Relaxed surfaces of V4SiC2 (P63/mmc)

Miller indices refer to the conventional cell with roughly a = 2.9 Å, c = 21.0 Å. A slab's termination, or an adsorbate's site, needn't be the most stable one. Unless it was free, the lattice is the bulk crystal's, which may come from another functional.

A (10-10) slab (20 C, 10 Si and 40 V atoms), relaxed in r2SCAN:
70
Lattice="2.9072 0 0 0 20.9719 0 0 0 30.5053" pbc="T T F"
Si 1.454 5.243 7.385
V 0 3.372 8.267
V 0 7.114 8.267
C 1.454 2.144 8.859
C 1.454 8.342 8.859
V 0 1.165 9.818
Si 0 5.243 9.817
V 0 9.321 9.818
V 1.454 3.35 10.662
V 1.454 7.136 10.662
V 1.454 11.482 10.84
V 1.454 19.976 10.84
C 0 12.707 11.398
C 0 18.751 11.398
C 0 2.197 11.497
C 0 8.289 11.497
V 1.454 1.071 12.336
Si 1.454 5.243 12.32
V 1.454 9.415 12.336
V 1.454 13.763 12.295
V 1.454 17.695 12.295
Si 0 15.729 12.966
V 0 3.347 13.153
V 0 7.139 13.153
V 0 11.578 13.205
V 0 19.879 13.205
C 1.454 2.214 14.003
C 1.454 8.272 14.003
C 1.454 12.719 13.995
C 1.454 18.738 13.995
V 0 1.109 14.84
V 0 9.377 14.84
V 0 13.861 14.838
V 0 17.597 14.838
Si 0 5.243 14.853
V 1.454 3.375 15.667
V 1.454 7.111 15.667
V 1.454 11.595 15.665
Si 1.454 15.729 15.652
V 1.454 19.863 15.665
C 0 2.233 16.51
C 0 8.253 16.51
C 0 12.7 16.503
C 0 18.757 16.503
V 1.454 1.093 17.3
V 1.454 9.393 17.3
V 1.454 13.833 17.352
V 1.454 17.625 17.352
Si 1.454 5.243 17.539
V 0 3.277 18.21
V 0 7.209 18.21
V 0 11.557 18.169
Si 0 15.729 18.185
V 0 19.901 18.169
C 1.454 12.683 19.008
C 1.454 18.775 19.008
C 1.454 2.221 19.108
C 1.454 8.265 19.108
V 0 0.996 19.666
V 0 9.49 19.666
V 0 13.836 19.844
V 0 17.622 19.844
V 1.454 11.651 20.687
Si 1.454 15.729 20.688
V 1.454 19.807 20.687
C 0 12.63 21.646
C 0 18.828 21.646
V 1.454 13.858 22.238
V 1.454 17.6 22.238
Si 0 15.729 23.12

A (10-10) slab with V4 beyond the crystal's formula (16 C, 8 Si and 36 V atoms), relaxed in r2SCAN:
60
Lattice="2.9072 0 0 0 20.9719 0 0 0 25.47" pbc="T T F"
Si 1.454 5.243 7.344
V 1.454 0.99 7.619
V 1.454 9.496 7.619
V 0 11.427 8.198
V 0 20.031 8.198
V 0 3.431 8.306
V 0 7.055 8.306
C 1.454 12.681 8.739
C 1.454 18.777 8.739
C 1.454 2.284 9.101
C 1.454 8.202 9.101
V 0 13.747 9.641
V 0 17.711 9.641
Si 0 5.243 9.913
V 0 1.174 9.97
V 0 9.312 9.97
Si 1.454 15.729 10.285
V 1.454 11.531 10.521
V 1.454 19.927 10.521
V 1.454 3.376 10.82
V 1.454 7.11 10.82
C 0 12.693 11.318
C 0 18.765 11.318
C 0 2.243 11.659
C 0 8.243 11.659
V 1.454 13.848 12.145
V 1.454 17.61 12.145
V 1.454 1.119 12.473
Si 1.454 5.243 12.525
V 1.454 9.367 12.473
Si 0 15.729 12.945
V 0 11.605 12.997
V 0 19.853 12.997
V 0 3.362 13.325
V 0 7.124 13.325
C 1.454 12.729 13.811
C 1.454 18.729 13.811
C 1.454 2.207 14.152
C 1.454 8.279 14.152
V 0 13.862 14.65
V 0 17.596 14.65
V 0 1.045 14.949
V 0 9.441 14.949
Si 0 5.243 15.185
V 1.454 11.66 15.5
V 1.454 19.798 15.5
Si 1.454 15.729 15.557
V 1.454 3.261 15.829
V 1.454 7.225 15.829
C 0 12.769 16.369
C 0 18.688 16.369
C 0 2.195 16.73
C 0 8.291 16.73
V 1.454 13.917 17.164
V 1.454 17.541 17.164
V 1.454 0.941 17.272
V 1.454 9.545 17.272
V 0 11.476 17.851
V 0 19.982 17.851
Si 0 15.729 18.126

A (10-10) slab with SiV2 beyond the crystal's formula (18 C, 10 Si and 38 V atoms), relaxed in r2SCAN:
66
Lattice="2.9072 0 0 0 20.9719 0 0 0 27.9876" pbc="T T F"
Si 1.454 5.298 7.345
V 1.454 9.615 7.624
V 0 3.467 8.289
V 0 7.138 8.263
V 0 11.537 8.251
C 1.454 12.781 8.836
C 1.454 2.25 8.902
C 1.454 8.265 9.066
V 0 13.816 9.775
V 0 1.268 9.861
Si 0 5.302 9.854
V 0 9.353 9.948
Si 1.454 15.779 10.48
V 1.454 11.544 10.562
V 1.454 3.423 10.73
V 1.454 7.134 10.776
V 1.454 20.062 10.778
C 0 18.841 11.3
C 0 12.67 11.398
C 0 2.276 11.566
C 0 8.259 11.625
V 1.454 17.72 12.122
V 1.454 13.8 12.235
V 1.454 1.124 12.364
Si 1.454 5.238 12.446
V 1.454 9.38 12.432
Si 0 15.752 12.88
V 0 11.569 13.06
V 0 19.907 13.143
V 0 3.363 13.278
V 0 7.115 13.277
C 1.454 12.691 13.892
C 1.454 18.762 13.914
C 1.454 2.21 14.074
C 1.454 8.281 14.096
V 0 13.857 14.71
V 0 17.609 14.71
V 0 1.065 14.844
V 0 9.403 14.928
Si 0 5.219 15.108
Si 1.454 15.734 15.542
V 1.454 11.592 15.556
V 1.454 19.847 15.623
V 1.454 7.172 15.753
V 1.454 3.251 15.866
C 0 12.713 16.363
C 0 18.696 16.421
C 0 8.301 16.59
C 0 2.13 16.688
V 1.454 0.91 17.209
V 1.454 13.838 17.211
V 1.454 17.549 17.258
V 1.454 9.428 17.426
Si 1.454 5.193 17.507
V 0 11.619 18.04
Si 0 15.67 18.134
V 0 19.704 18.127
V 0 7.156 18.213
C 1.454 12.707 18.922
C 1.454 18.722 19.086
C 1.454 8.191 19.152
V 0 9.435 19.737
V 0 13.834 19.725
V 0 17.505 19.699
V 1.454 11.357 20.364
Si 1.454 15.674 20.643
